Relaxed structures: ScTiIr

The outermost plane of Sc on both faces of a (001) film of ScTiIr was replaced by Y, Zr or La. The film has 12 atoms in its cell. They relaxed, at the in-plane lattice that an earlier step gave it.

A (001) film of ScTiIr, about 8 Å thick (on the ordered crystal's own axes), relaxed in PBEsol:
12
Lattice="6.4626 0 0 0 4.2763 0 0 0 19.6598" pbc="T T F"
Sc 6.377 1.069 6.595
Ti 2.349 3.207 7.327
Ir 4.817 3.207 7.365
Ir 1.703 1.069 8.542
Ti 4.18 1.069 8.539
Sc 6.424 3.207 9.327
Sc 3.192 3.207 10.333
Ti 0.949 1.069 11.121
Ir 4.935 1.069 11.118
Ir 1.586 3.207 12.295
Ti 5.58 3.207 12.333
Sc 3.146 1.069 13.065

A (001) film of ScTiIr, about 8 Å thick (on the ordered crystal's own axes), with Y for the outermost Sc, spin-polarized, relaxed in PBEsol:
12
Lattice="6.4626 0 0 0 4.2763 0 0 0 19.4715" pbc="T T F"
Y 6.383 1.069 6.263
Ti 2.353 3.207 7.241
Ir 4.791 3.207 7.272
Ir 1.714 1.069 8.454
Ti 4.181 1.069 8.454
Sc 6.429 3.207 9.223
Sc 3.198 3.207 10.248
Ti 0.95 1.069 11.018
Ir 4.945 1.069 11.018
Ir 1.559 3.207 12.2
Ti 5.585 3.207 12.231
Y 3.151 1.069 13.208

A (001) film of ScTiIr, about 8 Å thick (on the ordered crystal's own axes), with Zr for the outermost Sc, relaxed in PBEsol:
12
Lattice="6.4626 0 0 0 4.2763 0 0 0 19.4715" pbc="T T F"
Zr 6.344 1.069 6.492
Ti 2.367 3.207 7.228
Ir 4.851 3.207 7.251
Ir 1.66 1.069 8.406
Ti 4.182 1.069 8.423
Sc 6.446 3.207 9.229
Sc 3.214 3.207 10.242
Ti 0.951 1.069 11.048
Ir 4.891 1.069 11.066
Ir 1.62 3.207 12.22
Ti 5.598 3.207 12.244
Zr 3.113 1.069 12.979

A (001) film of ScTiIr, about 8 Å thick (on the ordered crystal's own axes), with La for the outermost Sc, spin-polarized, relaxed in PBEsol:
12
Lattice="6.4626 0 0 0 4.2763 0 0 0 19.4715" pbc="T T F"
La 6.371 1.069 6.074
Ti 2.353 3.207 7.243
Ir 4.792 3.207 7.277
Ir 1.709 1.069 8.455
Ti 4.182 1.069 8.456
Sc 6.443 3.207 9.23
Sc 3.212 3.207 10.241
Ti 0.951 1.069 11.015
Ir 4.94 1.069 11.016
Ir 1.561 3.207 12.194
Ti 5.585 3.207 12.228
La 3.139 1.069 13.397
